Relaxed structures: Ba(110) on Al-ended V2AlC(0001) (211 MAX structure)

The metal film is strained to fit the substrate, and the learned potential PET-MAD placed it. DFT then relaxed the substrate's upper half and the film's two nearest planes, with the rest of the film rigid.

The strained film alone (24 Ba atoms), relaxed in r2SCAN+rVV10:
24
Lattice="-4.3199 7.4824 0 -8.6399 -9.9765 0 0 0 35.681" pbc="T T F"
Ba -9.61 -5.613 19.648
Ba -6.746 -2.292 19.645
Ba -11.763 -1.854 19.632
Ba -3.891 1.068 19.629
Ba -5.999 4.823 19.637
Ba -8.892 1.477 19.653
Ba -7.096 -5.803 23.133
Ba -4.212 -2.475 23.116
Ba -9.254 -2.063 23.124
Ba -1.338 0.848 23.107
Ba -6.374 1.263 23.125
Ba -3.497 4.59 23.126
Ba -9.611 -5.591 26.677
Ba -6.731 -2.266 26.677
Ba -11.771 -1.85 26.677
Ba -3.851 1.06 26.677
Ba -8.891 1.475 26.677
Ba -6.011 4.801 26.677
Ba -7.091 -5.799 30.219
Ba -4.211 -2.474 30.219
Ba -9.251 -2.058 30.219
Ba -1.331 0.852 30.219
Ba -6.371 1.267 30.219
Ba -3.491 4.593 30.219

The substrate's slab alone (30 Al, 30 C and 60 V atoms), relaxed in r2SCAN+rVV10:
120
Lattice="-4.3199 7.4824 0 -8.6399 -9.9765 0 0 0 35.681" pbc="T T F"
V -8.642 -8.311 5.5
V -10.082 -5.817 5.5
V -7.202 -5.817 5.5
V -11.522 -3.323 5.5
V -8.642 -3.323 5.5
V -5.762 -3.323 5.5
V -2.882 -3.323 5.5
V -10.082 -0.829 5.5
V -7.202 -0.829 5.5
V -4.322 -0.829 5.5
V -1.442 -0.829 5.5
V -8.642 1.665 5.5
V -5.762 1.665 5.5
V -2.882 1.665 5.5
V -4.322 4.159 5.5
C -7.202 -7.48 6.545
C -8.642 -4.986 6.545
C -5.762 -4.986 6.545
C -10.082 -2.492 6.545
C -7.202 -2.492 6.545
C -4.322 -2.492 6.545
C -8.642 0.002 6.545
C -5.762 0.002 6.545
C -2.882 0.002 6.545
C -0.002 0.002 6.545
C -7.202 2.496 6.545
C -4.322 2.496 6.545
C -1.442 2.496 6.545
C -5.762 4.99 6.545
C -2.882 4.99 6.545
V -8.642 -6.65 7.695
V -5.762 -6.649 7.695
V -10.082 -4.155 7.695
V -7.202 -4.155 7.695
V -4.322 -4.155 7.695
V -11.522 -1.661 7.695
V -8.642 -1.661 7.695
V -5.762 -1.661 7.695
V -2.882 -1.661 7.695
V -7.202 0.833 7.695
V -4.322 0.833 7.695
V -1.442 0.833 7.695
V -5.762 3.327 7.695
V -2.882 3.327 7.695
V -4.322 5.821 7.695
Al -8.64 -8.314 9.853
Al -10.08 -5.82 9.853
Al -7.2 -5.82 9.853
Al -11.52 -3.325 9.853
Al -8.64 -3.325 9.853
Al -5.76 -3.325 9.853
Al -2.88 -3.325 9.853
Al -10.08 -0.831 9.853
Al -7.2 -0.831 9.853
Al -4.32 -0.831 9.853
Al -1.44 -0.831 9.853
Al -8.64 1.663 9.853
Al -5.76 1.663 9.853
Al -2.88 1.663 9.853
Al -4.32 4.157 9.853
V -8.64 -6.651 12.003
V -5.76 -6.651 12.003
V -10.08 -4.157 12.003
V -7.2 -4.157 12.003
V -4.32 -4.157 12.003
V -11.52 -1.663 12.003
V -8.64 -1.663 12.003
V -5.76 -1.663 12.003
V -2.88 -1.663 12.003
V -7.2 0.831 12.003
V -4.32 0.831 12.003
V -1.44 0.831 12.003
V -5.76 3.326 12.003
V -2.88 3.326 12.003
V -4.32 5.82 12.003
C -7.2 -7.482 13.129
C -8.64 -4.988 13.129
C -5.76 -4.988 13.129
C -10.08 -2.494 13.129
C -7.2 -2.494 13.129
C -4.32 -2.494 13.129
C -8.64 0 13.129
C -5.76 0 13.129
C -2.88 0 13.129
C 0 0 13.129
C -7.2 2.494 13.129
C -4.32 2.494 13.129
C -1.44 2.494 13.129
C -5.76 4.988 13.129
C -2.88 4.988 13.129
V -8.64 -8.314 14.257
V -10.08 -5.82 14.257
V -7.2 -5.82 14.257
V -11.52 -3.326 14.257
V -8.64 -3.326 14.257
V -5.76 -3.326 14.257
V -2.88 -3.326 14.257
V -10.08 -0.832 14.257
V -7.2 -0.832 14.257
V -4.32 -0.832 14.257
V -1.44 -0.832 14.257
V -8.64 1.663 14.257
V -5.76 1.663 14.257
V -2.88 1.663 14.257
V -4.32 4.157 14.257
Al -8.639 -6.65 16.409
Al -5.759 -6.65 16.409
Al -10.079 -4.156 16.409
Al -7.199 -4.156 16.409
Al -4.319 -4.156 16.409
Al -11.519 -1.662 16.409
Al -8.639 -1.662 16.409
Al -5.759 -1.662 16.409
Al -2.879 -1.662 16.409
Al -7.199 0.832 16.409
Al -4.319 0.832 16.409
Al -1.439 0.832 16.409
Al -5.759 3.327 16.409
Al -2.879 3.327 16.409
Al -4.319 5.821 16.409

The strained film alone (24 Ba atoms), relaxed in r2SCAN+rVV10:
24
Lattice="-4.3199 7.4824 0 -8.6399 -9.9765 0 0 0 35.681" pbc="T T F"
Ba -9.571 -5.59 18.774
Ba -6.691 -2.264 18.774
Ba -11.731 -1.848 18.774
Ba -3.811 1.061 18.774
Ba -8.851 1.477 18.774
Ba -5.971 4.803 18.774
Ba -7.06 -5.796 22.208
Ba -4.18 -2.471 22.208
Ba -9.22 -2.055 22.208
Ba -1.3 0.855 22.208
Ba -6.34 1.27 22.208
Ba -3.46 4.596 22.208
Ba -9.574 -5.588 25.775
Ba -6.694 -2.262 25.775
Ba -11.734 -1.847 25.775
Ba -3.814 1.063 25.775
Ba -8.854 1.479 25.775
Ba -5.974 4.804 25.775
Ba -7.054 -5.796 29.317
Ba -4.174 -2.47 29.317
Ba -9.214 -2.054 29.317
Ba -1.294 0.855 29.317
Ba -6.334 1.271 29.317
Ba -3.454 4.597 29.317
